Relaxed structures: P63/mmc Ru(0001) on P63/mmc Re(0001)

1 cell of Ru(0001) on 1 of Re(0001), with [1-210] along [11-20]; the film is strained by +1.9% and +1.9% in the plane and −0.8% along its normal. The learned potential PET-MAD placed the film on the substrate, for up to three pairs of terminations. DFT then relaxed up to 6 Å on each side of the interface, with the rest of the substrate held and the rest of the film rigid, and the same atoms of each slab alone.

The interface (Re6Ru6), relaxed in r2SCAN+rVV10:
12
Lattice="2.751 0 0 -1.3755 2.3824 0 0 0 38.4" pbc="T T F"
Re 0 1.589 7.368
Re 1.375 0.795 9.486
Re 0 1.588 11.748
Re 1.381 0.791 13.937
Re 0.006 1.585 16.192
Re 1.378 0.793 18.394
Ru 0.005 1.586 20.547
Ru 1.378 0.793 22.657
Ru 0.015 1.58 24.76
Ru 1.373 0.796 26.86
Ru -0.003 1.591 28.993
Ru 1.373 0.797 31.024

The strained slab of P63/mmc Ru(0001) alone (Ru6), relaxed in r2SCAN+rVV10:
6
Lattice="2.751 0 0 -1.3755 2.3824 0 0 0 24" pbc="T T F"
Ru 0.015 1.582 6.815
Ru 1.385 0.791 8.826
Ru 0.019 1.58 10.938
Ru 1.387 0.79 13.046
Ru 0.01 1.586 15.179
Ru 1.387 0.791 17.21
